Relaxed surfaces of KTe16Sc16Ge4Ni4 (P2/m)

Miller indices refer to the conventional cell with roughly a = 7.1 Å, b = 4.1 Å, c = 36.2 Å, beta = 90.0°. A slab's termination, or an adsorbate's site, needn't be the most stable one. Unless it was free, the lattice is the bulk crystal's, which may come from another functional.

A (001) slab (4 Ge, 1 K, 4 Ni, 16 Sc and 16 Te atoms), relaxed in r2SCAN+rVV10:
41
Lattice="4.0793 0 0 0 7.0513 0 0 0 48.4253" pbc="T T F"
Te 0 2.464 7.779
Te 2.04 5.988 7.774
Sc 0 0.108 9.317
Sc 2.04 3.639 9.322
Te 2.04 1.285 11.245
Te 0 4.813 11.252
Sc 0 0.125 13.129
Sc 2.04 3.626 13.13
Ge 0 2.461 14.69
Ge 2.04 5.993 14.679
Ni 2.04 1.292 14.929
Ni 0 4.815 14.856
Sc 0 0.091 16.308
Sc 2.04 3.659 16.308
Te 2.04 1.288 18.187
Te 0 4.81 18.225
Sc 0 0.141 20.037
Sc 2.04 3.607 20.059
Te 2.04 5.976 21.64
Te 0 2.478 21.682
K 0 0.057 24.213
Te 0 4.687 26.744
Te 2.04 1.188 26.786
Sc 2.04 3.558 28.366
Sc 0 7.023 28.388
Te 0 2.354 30.201
Te 2.04 5.877 30.238
Sc 0 0.022 32.117
Sc 2.04 3.505 32.118
Ni 2.04 5.872 33.496
Ni 0 2.349 33.57
Ge 2.04 1.171 33.746
Ge 0 4.703 33.735
Sc 2.04 3.539 35.295
Sc 0 7.039 35.296
Te 0 2.351 37.173
Te 2.04 5.879 37.18
Sc 0 0.005 39.108
Sc 2.04 3.525 39.103
Te 0 4.7 40.646
Te 2.04 1.176 40.651

A (111) slab (12 Ge, 3 K, 12 Ni, 48 Sc and 48 Te atoms), relaxed in r2SCAN+rVV10 with the first 53 atoms held:
123
Lattice="8.1462 0 0 1.9449 36.3318 0 0 0 27.4386" pbc="T T F"
Sc 3.992 33.505 11.65
Sc 8.061 33.502 11.647
Ni 8.155 9.139 11.652
Ni 4.083 9.208 11.66
Te 6.026 24.535 11.942
Te 1.949 24.574 11.944
Te 4.082 12.455 11.981
Te 8.151 12.494 11.983
Sc 2.038 3.524 12.275
Sc 6.116 3.528 12.278
Ni 1.947 27.821 12.265
Ni 6.021 27.89 12.272
Sc 6.103 7.311 12.646
Te 1.952 31.48 12.631
Te 6.024 31.472 12.629
Sc 2.052 7.308 12.659
Te 3.994 21.021 12.78
Te 8.045 20.981 12.764
Sc 2.024 10.471 12.956
Sc 6.134 10.469 12.977
Te 4.077 1.873 13.296
Te 8.149 1.869 13.295
Sc 2.067 14.178 13.349
Sc 6.089 14.204 13.322
Ge 3.981 27.946 13.46
Ge 8.059 27.935 13.462
K 1.994 18.34 13.719
Ge 4.075 8.746 13.977
Ge 8.153 8.735 13.979
Sc 1.92 22.503 14.09
Sc 6.045 22.476 14.117
Te 3.985 34.812 14.143
Te 8.057 34.807 14.142
Sc 1.964 26.209 14.483
Sc 6 26.212 14.462
Te 4.088 15.7 14.675
Te 8.14 15.659 14.659
Te 2.035 5.201 14.807
Te 6.11 5.208 14.809
Sc 1.935 29.372 14.78
Sc 6.031 29.37 14.793
Ni 6.113 8.791 15.166
Ni 2.041 8.859 15.174
Sc 1.949 33.157 15.164
Sc 6.018 33.153 15.161
Te 2.039 12.106 15.495
Te 6.108 12.146 15.496
Te 3.983 24.186 15.456
Te 8.052 24.226 15.457
Sc 4.073 3.179 15.792
Sc 8.142 3.175 15.789
Ni 3.979 27.541 15.786
Ni 8.05 27.473 15.779
Te 6.112 6.043 7.635
Te 2.042 6.259 7.689
Te 2.045 12.805 8.244
Ni 2.053 8.813 8.306
Te 6.125 12.548 8.277
Ni 6.146 9.939 8.406
Sc 4.078 4.256 8.827
Sc 8.147 4.26 8.835
Te 6.013 22.017 8.881
Te 1.979 21.695 9.015
Sc 4.227 7.646 9.245
Sc 7.997 7.653 9.23
Te 2.041 2.458 9.531
Sc 3.91 10.833 9.45
Sc 8.326 10.841 9.479
Te 6.112 2.45 9.579
K 4.341 18.983 9.744
Sc 4.1 14.205 9.792
Sc 8.15 14.238 9.777
Te 1.954 34.043 9.88
Ge 1.949 28.238 9.96
Ge 6.024 28.278 9.964
Te 6.026 34.725 10.295
Ge 2.048 9.115 10.535
Ge 6.116 9.126 10.523
Sc 8.087 22.69 10.57
Sc 3.968 22.771 10.583
Te 6.119 15.91 10.848
Te 2.062 15.909 10.905
Sc 4.015 26.618 10.92
Sc 8.031 26.614 10.914
Sc 3.955 29.667 11.299
Sc 8.091 29.663 11.31
Te 4.076 5.562 11.356
Te 8.151 5.571 11.358
Sc 4.043 7.018 16.128
Sc 8.179 7.013 16.139
Te 3.983 31.109 16.081
Te 8.058 31.118 16.083
Sc 4.103 10.067 16.524
Sc 8.119 10.062 16.519
Te 1.925 20.772 16.533
Te 6.014 20.77 16.59
Sc 8.166 13.91 16.856
Sc 4.047 13.991 16.869
Ge 1.94 27.565 16.903
Ge 6.018 27.554 16.916
Te 6.108 1.955 17.144
Ge 2.039 8.442 17.478
Ge 6.11 8.403 17.474
Te 2.033 2.637 17.558
Sc 8.034 22.475 17.646
K 7.792 17.698 17.695
Sc 3.983 22.443 17.662
Te 1.947 34.223 17.907
Te 6.022 34.231 17.86
Sc 3.807 25.84 17.96
Sc 8.224 25.847 17.988
Sc 4.136 29.027 18.209
Sc 7.907 29.034 18.194
Te 2.009 14.985 18.424
Te 6.121 14.663 18.557
Sc 3.987 32.421 18.604
Sc 8.056 32.425 18.611
Ni 5.988 26.741 19.033
Ni 1.934 27.867 19.133
Te 1.942 23.876 19.195
Te 6.009 24.133 19.161
Te 1.946 30.422 19.749
Te 6.022 30.637 19.804

A (011) slab (12 Ge, 3 K, 12 Ni, 48 Sc and 48 Te atoms), relaxed in r2SCAN+rVV10 with the first 41 atoms held:
123
Lattice="7.0513 0 0 -0.113 36.3836 0 0 0 27.351" pbc="T T F"
Te 2.35 1.639 11.834
Te 1.074 20.751 11.937
Sc -0.005 3.17 12.006
Sc 3.443 22.32 12.115
Te 4.699 5.084 12.222
Te 5.763 24.182 12.325
Sc 0.011 6.95 12.433
Sc 3.392 26.048 12.535
Ge 2.347 8.501 12.608
Ni 4.702 8.662 12.626
Ni 5.761 27.424 12.69
Ge 1.059 27.665 12.718
Sc -0.022 10.107 12.789
Sc 3.427 29.203 12.891
Te 4.696 12.012 13.004
Te 5.767 31.078 13.103
Sc 0.028 13.811 13.207
Sc 3.412 32.981 13.317
Te 2.363 15.446 13.391
Te 1.063 34.521 13.491
K 6.995 17.963 13.675
Te 5.875 1.405 13.86
Sc 3.526 2.946 14.034
Te 4.575 20.481 13.96
Sc 6.91 22.115 14.144
Te 1.171 4.849 14.248
Te 2.242 23.914 14.347
Sc 3.511 6.723 14.46
Ge 5.879 8.261 14.633
Sc 6.96 25.819 14.562
Ni 1.178 8.502 14.661
Ni 2.236 27.264 14.725
Ge 4.591 27.425 14.743
Sc 3.546 9.878 14.816
Sc 6.927 28.976 14.918
Te 1.176 11.744 15.026
Te 2.239 30.842 15.129
Sc 3.495 13.606 15.236
Sc 6.943 32.756 15.345
Te 5.864 15.176 15.414
Te 4.588 34.288 15.517
Te 2.228 2.731 7.395
Te 1.132 21.647 7.522
Te 4.854 5.816 7.939
Te 5.554 24.645 8.086
Sc 6.922 3.773 8.203
Sc 3.458 22.744 8.419
Ge 2.276 9.019 8.514
Ge 1.151 28.057 8.606
Sc 0.112 7.367 8.742
Ni 4.575 8.391 8.703
Te 4.904 12.43 8.751
Te 2.296 15.365 8.757
Sc 3.362 26.495 8.757
Te 5.623 31.325 8.772
Ni 5.903 28.618 8.933
Sc 0.049 10.498 8.989
Te 1.201 34.523 8.973
Sc 3.321 29.619 9.195
K 1.836 18.7 9.258
Sc -0.039 14.175 9.482
Sc 3.541 33.264 9.482
Te 5.823 1.824 9.762
Sc 3.459 3.391 9.816
Te 4.678 20.797 9.929
Sc 6.937 22.556 9.909
Te 1.217 5.232 10.267
Te 2.162 24.376 10.344
Sc 6.87 26.308 10.272
Sc 3.495 7.146 10.479
Sc 3.612 10.351 10.536
Ge 5.859 8.76 10.638
Ni 1.165 8.864 10.662
Ni 2.251 27.756 10.743
Ge 4.61 27.834 10.738
Sc 6.958 29.451 10.945
Te 1.259 12.189 11.027
Sc 3.502 14.104 11.023
Sc -0.037 33.255 11.128
Te 2.2 31.359 11.151
Te 5.805 15.765 11.348
Te 4.652 34.784 11.452
Te 2.286 1.142 15.899
Te 1.133 20.161 16.003
Sc 6.975 2.671 16.223
Te 4.738 4.567 16.2
Sc 3.437 21.823 16.328
Te 5.679 23.737 16.324
Sc -0.02 6.475 16.406
Ge 2.329 8.092 16.613
Ni 4.687 8.17 16.608
Ni 5.773 27.063 16.689
Ge 1.079 27.166 16.713
Sc 3.327 25.575 16.815
Sc 3.443 28.78 16.872
Te 4.776 11.55 17.007
Sc 0.068 9.618 17.079
Te 5.721 30.694 17.084
Sc 0.001 13.37 17.442
Te 2.26 15.13 17.422
Sc 3.48 32.535 17.535
Te 1.116 34.102 17.589
Sc 3.398 2.662 17.869
Sc 6.977 21.752 17.869
K 5.102 17.226 18.093
Sc 3.617 6.308 18.156
Te 5.738 1.403 18.378
Ni 1.035 7.308 18.418
Sc 6.89 25.428 18.362
Te 1.316 4.601 18.579
Sc 3.576 9.432 18.594
Te 4.642 20.561 18.594
Te 2.034 23.497 18.6
Ni 2.364 27.535 18.648
Sc 6.826 28.56 18.609
Ge 5.787 7.87 18.745
Ge 4.662 26.907 18.837
Sc 3.481 13.183 18.932
Sc 0.017 32.153 19.148
Te 1.384 11.282 19.265
Te 2.085 30.11 19.412
Te 5.806 14.279 19.829
Te 4.71 33.195 19.956

A (100) slab (8 Ge, 2 K, 8 Ni, 32 Sc and 32 Te atoms), relaxed in r2SCAN+rVV10 with the first 50 atoms held:
82
Lattice="4.0793 0 0 0 36.1544 0 0 0 32.0796" pbc="T T F"
Sc 0 13.898 12.442
Sc 0 3.191 12.509
Sc 0 6.994 12.481
Sc 0 10.171 12.504
K 0 18.077 12.514
Sc 0 25.983 12.524
Sc 0 29.16 12.547
Sc 0 32.964 12.519
Sc 0 22.256 12.586
Te 2.04 1.648 13.685
Ge 2.04 8.548 13.66
Te 2.04 15.506 13.653
Te 2.04 24.109 13.727
Ni 2.04 27.372 13.719
Te 2.04 31.049 13.701
Ni 0 8.724 14.836
Te 0 12.096 14.831
Te 0 5.124 14.85
Te 0 20.618 14.926
Ge 0 27.607 14.888
Te 0 34.513 14.87
Sc 2.04 3.206 16.03
Sc 2.04 7.007 16.033
Sc 2.04 10.182 15.988
Sc 2.04 13.933 16.027
Sc 2.04 29.17 16.047
Sc 2.04 32.971 16.05
Sc 2.04 22.243 16.052
Sc 2.04 25.995 16.092
Te 0 1.664 17.21
Ge 0 8.57 17.191
Te 0 15.558 17.153
Te 0 24.081 17.248
Ni 0 27.452 17.243
Te 0 31.052 17.229
Te 2.04 5.128 18.378
Ni 2.04 8.804 18.36
Te 2.04 12.067 18.352
Te 2.04 20.671 18.427
Ge 2.04 27.629 18.42
Te 2.04 34.528 18.394
Sc 0 7.016 19.532
Sc 0 13.92 19.494
Sc 0 3.213 19.56
Sc 0 10.193 19.555
K 0 18.099 19.565
Sc 0 22.278 19.637
Sc 0 26.005 19.575
Sc 0 29.182 19.598
Sc 0 32.986 19.57
Te 0 11.938 7.727
Te 0 5.252 7.81
Sc 2.04 3.489 9.063
Sc 2.04 10.274 9.07
Sc 2.04 13.615 9.061
Sc 2.04 6.9 9.212
Te 0 15.398 9.947
Te 0 1.768 9.987
Ge 0 8.568 10.067
Ni 0 27.536 10.507
Te 2.04 33.726 10.86
Te 2.04 21.011 11.164
Ni 2.04 8.849 11.311
Te 2.04 5.095 11.436
Te 2.04 12.022 11.395
Ge 2.04 27.587 11.383
Te 2.04 31.081 20.643
Ge 2.04 8.59 20.697
Te 2.04 24.154 20.684
Ni 2.04 27.327 20.769
Te 2.04 15.166 20.915
Te 2.04 2.45 21.219
Ni 0 8.641 21.573
Ge 0 27.609 22.013
Te 0 20.778 22.133
Te 0 34.408 22.092
Sc 2.04 29.276 22.868
Sc 2.04 22.561 23.018
Sc 2.04 25.902 23.01
Sc 2.04 32.687 23.017
Te 0 30.925 24.269
Te 0 24.238 24.353

A (100) slab (12 Ge, 3 K, 12 Ni, 48 Sc and 48 Te atoms), relaxed in r2SCAN+rVV10 with the first 49 atoms held:
123
Lattice="4.0793 0 0 0 36.1544 0 0 0 39.1308" pbc="T T F"
Sc 2.04 3.206 16.03
Sc 2.04 7.007 16.033
Sc 2.04 10.182 15.988
Sc 2.04 13.933 16.027
Sc 2.04 29.17 16.047
Sc 2.04 32.971 16.05
Sc 2.04 22.243 16.052
Sc 2.04 25.995 16.092
Te 0 1.664 17.21
Ge 0 8.57 17.191
Te 0 15.558 17.153
Te 0 24.081 17.248
Ni 0 27.452 17.243
Te 0 31.052 17.229
Te 2.04 5.128 18.378
Ni 2.04 8.804 18.36
Te 2.04 12.067 18.352
Te 2.04 20.671 18.427
Ge 2.04 27.629 18.42
Te 2.04 34.528 18.394
Sc 0 7.016 19.532
Sc 0 13.92 19.494
Sc 0 3.213 19.56
Sc 0 10.193 19.555
K 0 18.099 19.565
Sc 0 22.278 19.637
Sc 0 26.005 19.575
Sc 0 29.182 19.598
Sc 0 32.986 19.57
Te 2.04 1.67 20.737
Ge 2.04 8.57 20.711
Te 2.04 15.528 20.704
Te 2.04 24.132 20.779
Ni 2.04 27.394 20.77
Te 2.04 31.071 20.753
Te 0 5.146 21.902
Ni 0 8.746 21.888
Te 0 12.118 21.882
Ge 0 27.629 21.94
Te 0 34.535 21.921
Te 0 20.64 21.977
Sc 2.04 10.204 23.039
Sc 2.04 3.228 23.081
Sc 2.04 7.029 23.084
Sc 2.04 13.955 23.078
Sc 2.04 22.265 23.104
Sc 2.04 26.017 23.143
Sc 2.04 29.192 23.098
Sc 2.04 32.993 23.101
Te 0 11.897 7.7
Te 0 5.274 7.856
Sc 2.04 13.567 9.034
Sc 2.04 3.503 9.096
Sc 2.04 10.256 9.06
Sc 2.04 6.902 9.282
Te 0 15.367 9.878
Te 0 1.757 9.979
Ge 0 8.578 10.109
Ni 0 27.587 10.602
Te 2.04 34.13 10.92
Te 2.04 20.845 11.103
Ni 2.04 8.918 11.341
Te 2.04 12.006 11.396
Ge 2.04 27.586 11.446
Te 2.04 5.081 11.49
K 0 18.129 12.172
Sc 0 13.937 12.416
Sc 0 3.106 12.525
Sc 0 7.035 12.523
Sc 0 33.183 12.467
Sc 0 10.183 12.569
Sc 0 21.996 12.607
Sc 0 26.029 12.635
Sc 0 29.147 12.685
Te 2.04 15.547 13.608
Te 2.04 24.019 13.592
Te 2.04 31.109 13.6
Te 2.04 1.583 13.677
Ge 2.04 8.537 13.677
Ni 2.04 27.475 13.782
Te 0 5.098 14.848
Ni 0 8.721 14.848
Te 0 12.124 14.835
Ge 0 27.592 14.946
Te 0 34.556 14.916
Te 0 20.528 14.978
Te 0 1.642 24.215
Ge 0 8.606 24.184
Te 0 15.67 24.152
Te 0 24.074 24.296
Ni 0 27.478 24.283
Te 0 31.101 24.283
Ni 2.04 8.723 25.348
Te 2.04 5.089 25.531
Te 2.04 12.179 25.539
Te 2.04 20.652 25.523
Ge 2.04 27.661 25.454
Te 2.04 34.615 25.453
Sc 0 7.051 26.446
Sc 0 10.169 26.496
Sc 0 14.203 26.524
Sc 0 26.015 26.562
Sc 0 29.163 26.607
Sc 0 33.093 26.605
Sc 0 3.015 26.664
Sc 0 22.261 26.715
K 0 18.069 26.959
Te 2.04 31.117 27.641
Ge 2.04 8.612 27.685
Te 2.04 24.192 27.735
Ni 2.04 27.281 27.79
Te 2.04 15.354 28.027
Te 2.04 2.069 28.211
Ni 0 8.612 28.529
Ge 0 27.62 29.022
Te 0 34.441 29.151
Te 0 20.831 29.253
Sc 2.04 29.297 29.849
Sc 2.04 32.696 30.035
Sc 2.04 22.631 30.097
Sc 2.04 25.943 30.071
Te 0 30.925 31.275
Te 0 24.301 31.431

A (101) slab (8 Ge, 2 K, 8 Ni, 32 Sc and 32 Te atoms), relaxed in r2SCAN+rVV10 with the first 44 atoms held:
82
Lattice="4.0793 0 0 0 36.8572 0 0 0 31.0621" pbc="T T F"
Te 2.04 11.59 12.036
K 0 17.743 12.073
Te 2.04 23.896 12.11
Ge 0 27.551 12.58
Ni 2.04 8.389 12.668
Sc 2.04 33.038 12.694
Sc 0 13.628 12.802
Te 0 1.161 12.905
Te 2.04 4.784 13.389
Sc 2.04 29.307 13.418
Sc 0 9.982 13.575
Te 2.04 15.437 13.682
Te 0 20.699 13.954
Sc 2.04 26.199 14.07
Sc 0 6.858 14.161
Te 0 31.381 14.218
Sc 2.04 22.509 14.749
Te 2.04 35.015 14.697
Sc 0 3.131 14.916
Ni 0 27.85 14.921
Ge 2.04 8.609 15.02
Te 0 12.315 15.491
Te 0 24.542 15.571
Ge 2.04 28.248 16.042
Ni 0 9.007 16.141
Sc 0 33.726 16.146
Sc 2.04 14.348 16.314
Te 2.04 1.842 16.365
Te 0 5.476 16.844
Sc 0 29.999 16.901
Sc 2.04 10.658 16.992
Te 0 16.158 17.108
Te 2.04 21.42 17.38
Sc 0 26.876 17.487
Sc 2.04 7.55 17.644
Te 2.04 32.073 17.673
Te 0 35.697 18.157
Sc 0 23.229 18.26
Sc 2.04 3.819 18.368
Ni 2.04 28.468 18.394
Ge 0 9.306 18.482
Te 2.04 12.961 18.953
K 0 19.114 18.989
Te 2.04 25.267 19.026
Te 2.04 32.784 7.364
Ni 0 26.694 8.333
Te 0 10.775 8.516
Sc 0 32.462 9.141
Ge 2.04 26.866 9.16
Sc 2.04 12.705 9.463
Te 0 4.106 9.939
Te 0 14.614 10.042
Sc 0 28.635 10.078
Sc 2.04 9.391 10.17
Te 2.04 20.23 10.215
Sc 0 25.573 10.638
Te 2.04 30.715 10.7
Sc 2.04 6.076 10.888
Te 0 34.359 11.242
Sc 0 21.711 11.374
Sc 2.04 2.633 11.538
Ge 0 7.902 11.469
Ni 2.04 27.186 11.478
Sc 2.04 34.224 19.524
Ni 2.04 9.671 19.584
Ge 0 28.955 19.593
Sc 0 15.146 19.688
Te 0 2.498 19.82
Sc 2.04 30.781 20.174
Te 2.04 6.142 20.362
Sc 0 11.284 20.424
Te 2.04 16.627 20.847
Sc 2.04 27.466 20.892
Sc 0 8.223 20.984
Te 0 22.243 21.02
Te 0 32.751 21.123
Sc 2.04 24.153 21.599
Sc 0 4.395 21.921
Ge 2.04 9.991 21.902
Te 0 26.082 22.546
Ni 0 10.163 22.729
Te 2.04 4.074 23.698

A (11-1) slab (12 Ge, 3 K, 12 Ni, 48 Sc and 48 Te atoms), relaxed in r2SCAN+rVV10 with the first 53 atoms held:
123
Lattice="8.1462 0 0 -2.1406 36.3208 0 0 0 28.1319" pbc="T T F"
Sc -0.004 3.176 12.001
Sc 4.073 3.18 12.003
Te 6.097 15.543 11.991
Te 2.046 15.586 12
Ge -0.104 27.703 11.953
Ge 3.974 27.693 11.957
Te 3.96 20.735 12.617
Te -0.092 20.778 12.626
Sc 1.932 33.141 12.614
Sc 6.01 33.145 12.616
Ge 2.032 8.628 12.66
Ge 6.11 8.618 12.664
Sc 1.945 29.358 12.985
Sc 5.996 29.358 12.972
Te 6.107 1.749 13.322
Te 2.034 1.754 13.322
Sc 1.915 26.196 13.271
Sc 6.025 26.197 13.292
Te -0.004 12.219 13.499
Te 4.065 12.258 13.493
Sc 5.981 22.485 13.624
Sc 1.959 22.464 13.656
Ni 4.07 8.902 13.818
Ni -0.002 8.971 13.813
Te -0.104 31.34 13.971
Te 3.97 31.347 13.971
K 6.055 18.329 14.066
Te -0.008 5.311 14.161
Te 4.067 5.318 14.161
Ni 3.965 27.688 14.319
Ni -0.107 27.756 14.314
Sc 2.004 14.195 14.476
Sc 6.128 14.174 14.508
Te -0.102 24.401 14.639
Te 3.967 24.44 14.632
Sc 6.085 10.461 14.84
Te 1.929 34.905 14.81
Te 6.002 34.909 14.81
Sc 2.048 10.463 14.861
Sc 2.017 7.301 15.147
Sc 6.113 7.3 15.16
Sc 2.031 3.518 15.518
Sc 6.099 3.514 15.516
Te 0.003 15.923 15.515
Te 4.055 15.881 15.506
Ge 1.931 28.03 15.472
Ge 5.999 28.041 15.468
Te 1.917 21.073 16.132
Te 6.012 21.116 16.14
Sc -0.11 33.479 16.129
Sc 3.967 33.483 16.131
Ge -0.011 8.966 16.175
Ge 4.067 8.955 16.179
Te 6.009 31.128 7.308
Te 1.935 33.242 7.364
Ge 6.009 27.151 8.517
Ge 1.935 27.376 8.462
Te 1.926 20.983 8.602
Te 6.039 20.613 8.827
Sc -0.09 32.451 9.038
Sc 3.96 32.451 9.039
Sc -0.284 29.018 9.076
Sc 4.154 29.017 9.078
Te 2.034 11.742 9.922
Te 6.106 11.976 9.891
Sc 0.014 26 9.867
Sc 3.859 25.997 9.859
K 0.307 18.215 10.086
Sc -0.138 22.048 10.106
Sc 4.017 21.962 10.111
Te 1.935 30.74 10.347
Ni 2.05 9.175 10.456
Te 2.032 4.783 10.57
Te 6.106 5.026 10.585
Ni 6.118 7.641 10.631
Te 6.008 30.955 10.671
Ni 6.007 27.844 10.789
Ni 1.935 28.006 10.771
Te 5.997 24.093 11.029
Sc 0.024 13.666 11.13
Sc 4.042 13.683 11.099
Te 1.944 24.058 11.085
Te -0.096 34.434 11.106
Te 3.965 34.432 11.108
Sc -0.164 10.163 11.347
Sc 4.226 10.175 11.374
Sc 0.169 6.847 11.722
Sc 3.895 6.851 11.713
Sc 0.068 29.808 16.419
Sc 3.794 29.811 16.41
Sc -0.263 26.484 16.758
Sc 4.127 26.495 16.785
Te -0.002 2.227 17.024
Te 4.059 2.225 17.026
Te 2.019 12.6 17.046
Sc -0.079 22.976 17.033
Sc 3.939 22.993 17.002
Te 6.112 12.565 17.103
Ni 6.102 8.815 17.343
Ni 2.028 8.652 17.361
Te 6.102 5.704 17.461
Ni 5.991 29.018 17.501
Te 6.003 31.633 17.547
Te 1.931 31.876 17.562
Ni 1.913 27.484 17.676
Te 2.028 5.919 17.785
Sc 4.101 14.611 18.026
Sc -0.055 14.697 18.021
K 3.656 18.444 18.046
Te 6.003 24.682 18.241
Te 1.929 24.917 18.209
Sc 0.104 10.662 18.273
Sc 3.948 10.659 18.265
Sc 0.003 4.208 19.093
Sc 4.053 4.208 19.094
Sc -0.191 7.641 19.054
Sc 4.247 7.641 19.056
Te 6.07 16.045 19.305
Te 2.037 15.676 19.53
Ge 6.1 9.508 19.615
Ge 2.028 9.283 19.67
Te 2.028 3.417 20.768
Te 6.1 5.531 20.824

A (112) slab (20 Ge, 5 K, 20 Ni, 80 Sc and 80 Te atoms), relaxed in r2SCAN+rVV10 with the first 73 atoms held:
205
Lattice="8.1462 0 0 3.9877 36.8484 0 0 0 36.6863" pbc="T T F"
Sc 2.038 3.813 15.493
Sc 6.116 3.816 15.496
Ge 6.024 28.693 15.536
Ge 10.102 28.682 15.537
Te 2.037 16.348 15.558
Te 6.131 16.387 15.578
Sc 3.963 23.214 15.644
Sc 8.088 23.185 15.669
Te 4.082 12.731 16.052
Te 8.151 12.77 16.057
Sc 2.052 7.543 16.235
Sc 6.103 7.547 16.223
Te 4.077 2.073 16.352
Te 8.149 2.068 16.351
Sc 4.007 26.867 16.389
Sc 8.043 26.871 16.368
Sc 2.024 10.664 16.833
Sc 6.134 10.659 16.854
Te 6.027 35.462 16.871
Te 10.1 35.458 16.87
Sc 3.978 29.987 16.987
Sc 8.074 29.983 16.999
Te 6.026 24.76 17.165
Te 10.095 24.799 17.17
Sc 2.067 14.316 17.578
Sc 6.089 14.345 17.553
Te 8.045 21.144 17.644
Ge 4.075 8.849 17.685
Ge 8.153 8.837 17.685
Te 3.994 21.182 17.664
Sc 3.992 33.717 17.729
Sc 8.061 33.714 17.726
Ni 10.093 28.001 17.799
Ni 6.021 28.068 17.813
Te 2.035 5.241 18.173
Te 6.11 5.248 18.176
K 1.994 18.424 18.343
Te 6.024 31.6 18.51
Te 10.099 31.607 18.513
Ni 2.041 8.847 18.887
Ni 6.113 8.78 18.873
Sc 4.073 3.134 18.96
Sc 8.142 3.131 18.957
Te 4.088 15.704 19.043
Te 8.14 15.666 19.023
Ge 3.981 28.011 19.001
Ge 8.059 28 19.002
Sc 6.045 22.503 19.133
Sc 10.067 22.532 19.109
Te 2.039 12.049 19.516
Te 6.108 12.088 19.521
Sc 4.06 6.865 19.687
Sc 8.156 6.861 19.7
Te 2.034 1.39 19.816
Te 6.107 1.386 19.815
Sc 6 26.189 19.833
Sc 10.11 26.184 19.853
Sc 4.091 9.977 20.318
Sc 8.127 9.982 20.297
Te 3.985 34.78 20.336
Te 8.057 34.776 20.334
Sc 6.031 29.301 20.463
Sc 10.082 29.305 20.451
Te 3.983 24.078 20.629
Te 8.052 24.117 20.635
Sc 8.171 13.634 21.042
Sc 4.046 13.663 21.018
Ge 2.032 8.167 21.149
Ge 6.11 8.155 21.15
Te 6.003 20.462 21.108
Te 10.097 20.5 21.128
Sc 6.018 33.032 21.19
Sc 10.095 33.035 21.194
Te 4.083 7.742 7.767
Te 8.157 7.742 7.766
Sc 2.045 5.71 8.655
Sc 6.119 5.711 8.654
Ni 4.083 10.206 8.661
Ni 8.155 10.207 8.66
Te 4.091 14.009 8.92
Te 8.168 14.001 8.911
Te 4.082 3.823 9.128
Te 8.155 3.824 9.13
Sc 2.046 8.877 9.679
Sc 6.122 8.877 9.68
Sc 2.054 11.996 9.794
Sc 6.123 11.992 9.783
Te 8.063 23.107 10.386
Te 4.022 22.671 10.542
Sc 2.054 15.326 10.592
Sc 6.142 15.299 10.601
Ge 4.086 10.273 10.933
Ge 8.157 10.278 10.934
K 6.449 20.033 10.953
Te 2.046 6.571 11.398
Te 6.117 6.571 11.398
Te 4.109 16.933 11.797
Te 8.17 16.931 11.806
Sc 4.08 4.415 11.997
Sc 8.153 4.418 12
Ni 2.047 10.518 12.065
Ni 6.122 10.536 12.068
Sc 10.13 23.594 12.145
Sc 6.014 23.698 12.149
Ge 3.991 29.307 12.146
Ge 8.062 29.321 12.143
Te 2.046 13.335 12.592
Te 6.126 13.306 12.588
Te 2.043 2.692 12.838
Te 6.117 2.694 12.84
Te 3.99 35.774 12.848
Te 8.063 35.77 12.844
Sc 4.083 8.244 12.861
Sc 8.153 8.243 12.854
Sc 6.043 27.596 12.944
Sc 10.083 27.596 12.931
Sc 4.076 11.373 13.518
Sc 8.165 11.367 13.538
Sc 6.019 30.646 13.543
Te 3.977 25.424 13.56
Te 8.077 25.418 13.611
Sc 10.107 30.641 13.552
Sc 4.111 14.998 14.05
Sc 8.132 15.037 14.035
Ge 2.048 9.517 14.238
Ge 6.116 9.525 14.238
Te 10.075 21.738 14.236
Te 6.055 21.791 14.216
Sc 6.027 34.574 14.216
Sc 10.099 34.572 14.214
Ni 3.99 28.805 14.441
Ni 8.063 28.84 14.448
Te 4.077 5.888 14.692
Te 8.152 5.893 14.695
K 4.054 19.053 14.665
Te 3.99 32.34 14.961
Te 8.062 32.331 14.96
Ni 8.154 9.436 15.421
Ni 4.082 9.496 15.434
Ni 3.98 27.412 21.265
Ni 8.052 27.352 21.252
Te 4.071 4.517 21.727
Te 8.144 4.509 21.725
K 8.08 17.795 22.022
Te 3.982 30.956 21.991
Te 8.057 30.961 21.994
Ni 4.071 8.008 22.238
Ni 8.144 8.043 22.245
Te 2.059 15.11 22.45
Ge 6.018 27.323 22.448
Ge 10.086 27.331 22.448
Sc 2.035 2.276 22.472
Sc 6.107 2.275 22.471
Te 6.079 15.057 22.47
Sc 8.023 21.85 22.637
Sc 4.002 21.811 22.651
Sc 2.027 6.207 23.134
Sc 6.115 6.202 23.143
Te 4.056 11.431 23.075
Te 8.157 11.424 23.126
Sc 3.969 25.482 23.148
Sc 8.058 25.476 23.168
Sc 6.091 9.253 23.742
Te 4.071 1.078 23.842
Te 8.144 1.075 23.838
Sc 2.05 9.253 23.755
Sc 3.981 28.605 23.832
Sc 8.051 28.605 23.826
Te 6.017 34.155 23.847
Te 10.091 34.156 23.849
Te 6.008 23.542 24.098
Te 10.088 23.513 24.095
Ge 4.072 7.528 24.543
Ge 8.143 7.541 24.541
Sc 6.12 13.15 24.537
Sc 2.003 13.254 24.542
Ni 6.012 26.312 24.619
Ni 10.087 26.33 24.621
Sc 3.98 32.431 24.686
Sc 8.054 32.433 24.69
Te 3.964 19.917 24.881
Te 8.025 19.915 24.89
Te 6.017 30.277 25.289
Te 10.088 30.277 25.289
K 5.685 16.816 25.733
Ge 3.977 26.571 25.752
Ge 8.048 26.575 25.753
Te 8.112 14.178 26.144
Sc 5.992 21.549 26.085
Sc 10.08 21.522 26.094
Te 4.071 13.742 26.3
Sc 6.011 24.856 26.903
Sc 10.08 24.852 26.892
Sc 6.012 27.972 27.007
Sc 10.088 27.971 27.008
Te 3.979 33.025 27.556
Te 8.052 33.025 27.559
Te 3.966 22.847 27.775
Te 8.042 22.839 27.766
Ni 3.979 26.641 28.026
Ni 8.05 26.643 28.026
Sc 6.015 31.137 28.032
Sc 10.089 31.138 28.031
Te 3.977 29.106 28.921
Te 8.05 29.106 28.92
